Relaxed structures from a DFT study of CH3C(CH3)NCCH adsorbed on Co/Si-terminated CoSi(100)

They can include metastable forms and reference structures, such as a clean host or a free molecule. Learned potentials proposed many of the starting structures, and made any amorphous part.

A slab (C5Co48H7NSi48), relaxed in rev-vdW-DF2 with the first 48 atoms held:
109
Lattice="12.4992 0 0 -3.1248 9.3744 0 0 0 25" pbc="T T F"
Co 0 2.219 6
Co 6.25 2.219 6
Co 3.125 5.344 6
Co 9.374 5.344 6
Co 0 8.469 6
Co 6.25 8.469 6
Si 0.983 0 6.055
Si 7.232 0 6.055
Si 4.107 3.125 6.055
Si 10.357 3.125 6.055
Si 0.983 6.25 6.055
Si 7.232 6.25 6.055
Si 4.687 0.58 6.874
Si 10.937 0.58 6.874
Co 2.468 1.562 6.929
Co 8.718 1.562 6.929
Si 1.562 3.704 6.874
Si 7.812 3.704 6.874
Co -0.657 4.687 6.929
Co 5.593 4.687 6.929
Si -1.562 6.829 6.874
Si 4.687 6.829 6.874
Co 2.468 7.812 6.929
Co 8.718 7.812 6.929
Co 4.687 2.468 8.21
Co 10.937 2.468 8.21
Co 1.562 5.593 8.21
Co 7.812 5.593 8.21
Co -1.562 8.718 8.21
Co 4.687 8.718 8.21
Si 0.58 1.562 8.264
Si 6.829 1.562 8.264
Si 3.704 4.687 8.264
Si 9.954 4.687 8.264
Si 0.58 7.812 8.264
Si 6.829 7.812 8.264
Co 5.344 0 9.139
Co 11.594 0 9.139
Si 3.125 0.983 9.084
Si 9.374 0.983 9.084
Co 2.219 3.125 9.139
Co 8.469 3.125 9.139
Si 0 4.107 9.084
Si 6.25 4.107 9.084
Co -0.906 6.25 9.139
Co 5.344 6.25 9.139
Si 3.125 7.232 9.084
Si 9.374 7.232 9.084
Co 0.015 2.209 10.428
Co 6.247 2.212 10.444
Co 3.136 5.346 10.42
Co 9.383 5.336 10.423
Co 0.018 8.475 10.422
Co 6.265 8.467 10.426
Si 7.235 0 10.491
Si 4.106 3.121 10.496
Si 10.36 3.117 10.492
Si 0.986 6.252 10.476
Si 7.233 6.252 10.492
Si -2.143 9.373 10.495
Si 4.718 0.58 11.316
Si 10.946 0.569 11.307
Co 2.485 1.548 11.348
Co 8.741 1.536 11.306
Si 1.569 3.686 11.313
Si 7.814 3.694 11.306
Co -0.642 4.653 11.306
Co 5.614 4.662 11.301
Si -1.558 6.799 11.298
Si 4.692 6.834 11.3
Co 2.482 7.806 11.318
Co 8.739 7.787 11.315
Co 10.993 2.49 12.619
Co 1.591 5.603 12.585
Co 7.856 5.615 12.607
Co -1.539 8.688 12.614
Co 4.723 8.741 12.614
Co 4.736 2.507 12.7
Si 3.719 4.759 12.738
Si 6.885 1.534 12.824
Si 9.977 4.666 12.838
Si 0.637 7.715 12.809
Si 6.856 7.798 12.845
Si 0.607 1.56 12.872
Si 3.106 0.744 13.388
Co 8.453 3.073 13.415
Co -0.917 6.176 13.419
Co 5.321 6.21 13.411
Co 8.46 9.323 13.413
Si 9.469 0.947 13.48
Co 2.281 3.085 13.475
Si 0.1 4.07 13.471
Si 6.345 4.096 13.486
Si 3.206 7.218 13.527
Si 9.451 7.17 13.484
Co 2.211 9.329 13.489
C 4.033 2.235 14.516
C 4.331 0.888 14.9
N 3.245 3.167 15.184
H 4.079 0.517 15.907
H 1.614 4.848 16.112
C 3.5 3.836 16.261
H 5.434 2.91 16.564
C 2.506 4.836 16.75
H 2.954 5.844 16.75
C 4.784 3.67 17.015
H 5.326 4.631 17.036
H 2.217 4.614 17.79
H 4.58 3.397 18.063

A slab (C5Co48H7NSi48), relaxed in rev-vdW-DF2 with the first 48 atoms held:
109
Lattice="12.4992 0 0 -3.1248 9.3744 0 0 0 25" pbc="T T F"
Co 0 2.219 6
Co 6.25 2.219 6
Co 3.125 5.344 6
Co 9.374 5.344 6
Co 0 8.469 6
Co 6.25 8.469 6
Si 0.983 0 6.055
Si 7.232 0 6.055
Si 4.107 3.125 6.055
Si 10.357 3.125 6.055
Si 0.983 6.25 6.055
Si 7.232 6.25 6.055
Si 4.687 0.58 6.874
Si 10.937 0.58 6.874
Co 2.468 1.562 6.929
Co 8.718 1.562 6.929
Si 1.562 3.704 6.874
Si 7.812 3.704 6.874
Co -0.657 4.687 6.929
Co 5.593 4.687 6.929
Si -1.562 6.829 6.874
Si 4.687 6.829 6.874
Co 2.468 7.812 6.929
Co 8.718 7.812 6.929
Co 4.687 2.468 8.21
Co 10.937 2.468 8.21
Co 1.562 5.593 8.21
Co 7.812 5.593 8.21
Co -1.562 8.718 8.21
Co 4.687 8.718 8.21
Si 0.58 1.562 8.264
Si 6.829 1.562 8.264
Si 3.704 4.687 8.264
Si 9.954 4.687 8.264
Si 0.58 7.812 8.264
Si 6.829 7.812 8.264
Co 5.344 0 9.139
Co 11.594 0 9.139
Si 3.125 0.983 9.084
Si 9.374 0.983 9.084
Co 2.219 3.125 9.139
Co 8.469 3.125 9.139
Si 0 4.107 9.084
Si 6.25 4.107 9.084
Co -0.906 6.25 9.139
Co 5.344 6.25 9.139
Si 3.125 7.232 9.084
Si 9.374 7.232 9.084
Co 0.011 2.211 10.423
Co 6.257 2.223 10.418
Co 9.385 5.342 10.423
Co 3.143 5.357 10.418
Co 0.021 8.477 10.412
Co 6.263 8.467 10.422
Si 0.991 0 10.504
Si 4.106 3.127 10.487
Si 10.357 3.12 10.491
Si 0.987 6.261 10.49
Si 7.236 6.254 10.493
Si 4.095 9.366 10.509
Si 4.669 0.578 11.32
Si 10.945 0.57 11.302
Co 2.474 1.55 11.323
Co 8.731 1.528 11.312
Si 1.557 3.699 11.287
Si 7.818 3.699 11.296
Co -0.645 4.669 11.297
Co 5.609 4.664 11.3
Si -1.554 6.824 11.305
Si 4.705 6.822 11.289
Co 8.746 7.792 11.311
Co 2.462 7.785 11.379
Co 4.715 2.516 12.593
Co 10.976 2.482 12.61
Co 1.61 5.595 12.586
Co 7.86 5.619 12.608
Co -1.479 8.736 12.62
Co 4.733 8.707 12.619
Si 6.869 1.589 12.807
Si 9.977 4.658 12.815
Si 6.867 7.807 12.849
Si 0.612 1.557 12.862
Si 3.744 4.678 12.862
Si 0.607 7.738 12.957
Co 5.386 0.068 13.393
Co 2.183 3.131 13.404
Co 8.469 3.074 13.401
Co -0.954 6.163 13.42
Co 5.373 6.193 13.389
Co 8.473 9.329 13.403
Si 9.468 0.936 13.475
Si 0.077 4.075 13.46
Si 6.345 4.067 13.465
Si 3.28 7.129 13.544
Si 9.471 7.216 13.478
Si 3.118 1.063 13.638
C 1.326 8.275 14.67
C 4.14 0.239 15.002
N 2.32 7.395 15.188
H 4.526 0.775 15.877
H 4.247 5.87 15.89
C 2.512 7.038 16.425
C 3.627 6.109 16.767
H 0.631 7.815 17.124
H 3.222 5.169 17.179
H 4.269 6.551 17.547
C 1.618 7.534 17.515
H 2.054 8.424 18
H 1.507 6.764 18.291

A slab (C5Co48H7NSi48), relaxed in rev-vdW-DF2 with the first 48 atoms held:
109
Lattice="12.4992 0 0 -3.1248 9.3744 0 0 0 25" pbc="T T F"
Co 0 2.219 6
Co 6.25 2.219 6
Co 3.125 5.344 6
Co 9.374 5.344 6
Co 0 8.469 6
Co 6.25 8.469 6
Si 0.983 0 6.055
Si 7.232 0 6.055
Si 4.107 3.125 6.055
Si 10.357 3.125 6.055
Si 0.983 6.25 6.055
Si 7.232 6.25 6.055
Si 4.687 0.58 6.874
Si 10.937 0.58 6.874
Co 2.468 1.562 6.929
Co 8.718 1.562 6.929
Si 1.562 3.704 6.874
Si 7.812 3.704 6.874
Co -0.657 4.687 6.929
Co 5.593 4.687 6.929
Si -1.562 6.829 6.874
Si 4.687 6.829 6.874
Co 2.468 7.812 6.929
Co 8.718 7.812 6.929
Co 4.687 2.468 8.21
Co 10.937 2.468 8.21
Co 1.562 5.593 8.21
Co 7.812 5.593 8.21
Co -1.562 8.718 8.21
Co 4.687 8.718 8.21
Si 0.58 1.562 8.264
Si 6.829 1.562 8.264
Si 3.704 4.687 8.264
Si 9.954 4.687 8.264
Si 0.58 7.812 8.264
Si 6.829 7.812 8.264
Co 5.344 0 9.139
Co 11.594 0 9.139
Si 3.125 0.983 9.084
Si 9.374 0.983 9.084
Co 2.219 3.125 9.139
Co 8.469 3.125 9.139
Si 0 4.107 9.084
Si 6.25 4.107 9.084
Co -0.906 6.25 9.139
Co 5.344 6.25 9.139
Si 3.125 7.232 9.084
Si 9.374 7.232 9.084
Co -0.001 2.213 10.436
Co 6.267 2.211 10.427
Co 3.134 5.339 10.42
Co 9.386 5.346 10.431
Co 0.015 8.461 10.424
Co 6.266 8.48 10.424
Si 7.231 0.003 10.487
Si 4.113 3.122 10.485
Si 10.351 3.115 10.519
Si 0.98 6.248 10.491
Si 7.236 6.259 10.481
Si -2.138 9.371 10.489
Si 4.696 0.568 11.307
Si 10.957 0.586 11.303
Co 2.503 1.536 11.291
Si 1.571 3.698 11.297
Si 7.813 3.707 11.312
Co -0.643 4.643 11.327
Co 5.606 4.663 11.296
Si -1.554 6.817 11.307
Si 4.692 6.802 11.294
Co 2.479 7.788 11.31
Co 8.728 7.811 11.323
Co 8.734 1.558 11.364
Co 4.737 2.5 12.607
Co 1.603 5.614 12.605
Co 7.848 5.644 12.6
Co -1.512 8.729 12.606
Co 4.677 8.676 12.595
Co 10.993 2.441 12.74
Si 0.685 1.545 12.796
Si 6.838 1.562 12.828
Si 3.733 4.679 12.839
Si 9.965 4.715 12.785
Si 0.606 7.793 12.844
Si 6.902 7.756 12.878
Co 11.637 0.015 13.441
Si 9.331 0.668 13.391
Co 2.223 3.08 13.403
Co -0.924 6.189 13.421
Co 5.331 6.194 13.419
Co 2.203 9.323 13.42
Si 3.22 0.958 13.485
Co 8.449 3.154 13.492
Si 0.122 4.074 13.495
Si 6.33 4.098 13.455
Si 3.185 7.17 13.481
Si 9.461 7.228 13.504
C 11.267 1.499 14.644
C 9.884 1.851 14.69
H -0.506 1.944 15.348
N 9.142 2.859 15.295
H 7.854 4.892 16.036
C 9.161 3.261 16.524
C 8.329 4.437 16.914
H 10.327 1.591 17.252
H 8.95 5.194 17.421
C 9.973 2.576 17.581
H 7.551 4.132 17.634
H 10.85 3.191 17.844
H 9.378 2.463 18.499

A slab (C5Co48H7NSi48), relaxed in rev-vdW-DF2 with the first 48 atoms held:
109
Lattice="12.4992 0 0 -3.1248 9.3744 0 0 0 25" pbc="T T F"
Co 0 2.219 6
Co 6.25 2.219 6
Co 3.125 5.344 6
Co 9.374 5.344 6
Co 0 8.469 6
Co 6.25 8.469 6
Si 0.983 0 6.055
Si 7.232 0 6.055
Si 4.107 3.125 6.055
Si 10.357 3.125 6.055
Si 0.983 6.25 6.055
Si 7.232 6.25 6.055
Si 4.687 0.58 6.874
Si 10.937 0.58 6.874
Co 2.468 1.562 6.929
Co 8.718 1.562 6.929
Si 1.562 3.704 6.874
Si 7.812 3.704 6.874
Co -0.657 4.687 6.929
Co 5.593 4.687 6.929
Si -1.562 6.829 6.874
Si 4.687 6.829 6.874
Co 2.468 7.812 6.929
Co 8.718 7.812 6.929
Co 4.687 2.468 8.21
Co 10.937 2.468 8.21
Co 1.562 5.593 8.21
Co 7.812 5.593 8.21
Co -1.562 8.718 8.21
Co 4.687 8.718 8.21
Si 0.58 1.562 8.264
Si 6.829 1.562 8.264
Si 3.704 4.687 8.264
Si 9.954 4.687 8.264
Si 0.58 7.812 8.264
Si 6.829 7.812 8.264
Co 5.344 0 9.139
Co 11.594 0 9.139
Si 3.125 0.983 9.084
Si 9.374 0.983 9.084
Co 2.219 3.125 9.139
Co 8.469 3.125 9.139
Si 0 4.107 9.084
Si 6.25 4.107 9.084
Co -0.906 6.25 9.139
Co 5.344 6.25 9.139
Si 3.125 7.232 9.084
Si 9.374 7.232 9.084
Co 0.025 2.225 10.425
Co 6.266 2.217 10.419
Co 3.135 5.346 10.419
Co 9.386 5.34 10.423
Co 0.016 8.481 10.426
Co 6.259 8.467 10.421
Si 0.989 0.007 10.495
Si 7.233 0.003 10.493
Si 4.101 3.115 10.504
Si 10.361 3.127 10.486
Si 0.98 6.245 10.493
Si 7.234 6.248 10.491
Si 4.7 0.561 11.306
Si 10.941 0.571 11.303
Co 8.743 1.542 11.309
Si 1.565 3.699 11.309
Si 7.821 3.696 11.301
Co -0.657 4.679 11.304
Co 5.614 4.661 11.306
Si -1.565 6.831 11.294
Si 4.696 6.823 11.294
Co 2.482 7.775 11.308
Co 8.733 7.793 11.299
Co 2.47 1.526 11.395
Co 4.741 2.46 12.597
Co 10.993 2.5 12.593
Co 1.583 5.613 12.615
Co 7.857 5.614 12.611
Co -1.509 8.732 12.606
Co 4.736 8.737 12.605
Si 6.867 1.552 12.843
Si 3.752 4.702 12.802
Si 6.855 7.789 12.818
Si 0.581 1.53 12.915
Si 9.984 4.684 12.857
Si 0.62 7.802 12.873
Co 8.471 3.079 13.402
Co 2.313 3.158 13.407
Co -0.932 6.236 13.412
Co 5.344 6.2 13.401
Co 2.26 9.304 13.397
Co 8.424 9.3 13.416
Si 9.466 0.965 13.478
Si 6.348 4.064 13.471
Si 3.224 7.177 13.464
Si 9.46 7.205 13.465
Si 3.296 0.882 13.622
Si 0.022 4.149 13.562
C 1.134 2.205 14.662
C 2.431 1.804 15.023
N 0.236 3.167 15.214
H 2.944 2.132 15.935
H -1.327 5.035 15.935
C -0.153 3.301 16.447
C -1.095 4.401 16.804
H 0.65 1.41 17.094
H 10.464 3.981 17.199
C 0.307 2.364 17.516
H -0.666 5.031 17.601
H 1.144 2.804 18.085
H -0.508 2.181 18.231

A slab (C5Co48H7NSi48), relaxed in rev-vdW-DF2 with the first 48 atoms held:
109
Lattice="12.4992 0 0 -3.1248 9.3744 0 0 0 25" pbc="T T F"
Co 0 2.219 6
Co 6.25 2.219 6
Co 3.125 5.344 6
Co 9.374 5.344 6
Co 0 8.469 6
Co 6.25 8.469 6
Si 0.983 0 6.055
Si 7.232 0 6.055
Si 4.107 3.125 6.055
Si 10.357 3.125 6.055
Si 0.983 6.25 6.055
Si 7.232 6.25 6.055
Si 4.687 0.58 6.874
Si 10.937 0.58 6.874
Co 2.468 1.562 6.929
Co 8.718 1.562 6.929
Si 1.562 3.704 6.874
Si 7.812 3.704 6.874
Co -0.657 4.687 6.929
Co 5.593 4.687 6.929
Si -1.562 6.829 6.874
Si 4.687 6.829 6.874
Co 2.468 7.812 6.929
Co 8.718 7.812 6.929
Co 4.687 2.468 8.21
Co 10.937 2.468 8.21
Co 1.562 5.593 8.21
Co 7.812 5.593 8.21
Co -1.562 8.718 8.21
Co 4.687 8.718 8.21
Si 0.58 1.562 8.264
Si 6.829 1.562 8.264
Si 3.704 4.687 8.264
Si 9.954 4.687 8.264
Si 0.58 7.812 8.264
Si 6.829 7.812 8.264
Co 5.344 0 9.139
Co 11.594 0 9.139
Si 3.125 0.983 9.084
Si 9.374 0.983 9.084
Co 2.219 3.125 9.139
Co 8.469 3.125 9.139
Si 0 4.107 9.084
Si 6.25 4.107 9.084
Co -0.906 6.25 9.139
Co 5.344 6.25 9.139
Si 3.125 7.232 9.084
Si 9.374 7.232 9.084
Co 0.009 2.23 10.437
Co 6.263 2.207 10.427
Co 3.153 5.347 10.417
Co 9.377 5.335 10.42
Co 0.007 8.461 10.415
Co 6.259 8.473 10.425
Si 0.979 0.01 10.479
Si 4.113 3.119 10.496
Si 10.365 3.136 10.517
Si 0.991 6.243 10.479
Si 7.228 6.252 10.489
Si 4.106 9.37 10.504
Si 4.704 0.57 11.308
Si 10.938 0.598 11.309
Co 2.492 1.534 11.301
Co 8.741 1.539 11.322
Si 1.577 3.687 11.294
Si 7.818 3.689 11.301
Co 5.617 4.654 11.308
Si -1.586 6.821 11.295
Si 4.706 6.824 11.297
Co 8.716 7.806 11.285
Co -0.638 4.693 11.371
Co 2.486 7.784 11.356
Co 4.738 2.455 12.616
Co 1.672 5.592 12.584
Co 7.85 5.623 12.608
Co -1.546 8.746 12.593
Co 4.73 8.739 12.628
Co 11.005 2.529 12.669
Si 0.55 7.882 12.712
Si 3.775 4.669 12.848
Si 9.971 4.692 12.805
Si 6.859 7.821 12.848
Si 0.635 1.548 12.863
Si 6.844 1.503 12.867
Co 2.245 3.08 13.403
Co 8.454 3.075 13.407
Co 5.381 6.191 13.402
Si 9.383 7.239 13.439
Co 8.457 9.352 13.413
Si 3.176 0.966 13.502
Si 9.473 0.961 13.482
Si 6.351 4.05 13.463
Co -1.015 6.307 13.527
Co 2.118 9.273 13.529
Si 0.171 4.03 13.55
Si 3.334 7.181 13.568
C 1.049 6.379 14.226
C 1.866 7.486 14.739
N 0.121 5.513 14.892
C -0.975 6.057 15.581
H 10.618 4.081 15.673
H 1.844 7.752 15.803
H -0.36 8.152 15.776
C 10.62 5.035 16.22
H 9.586 5.407 16.268
C -0.847 7.352 16.345
H -1.856 7.702 16.61
H -1.545 4.84 17.256
H -0.291 7.189 17.288
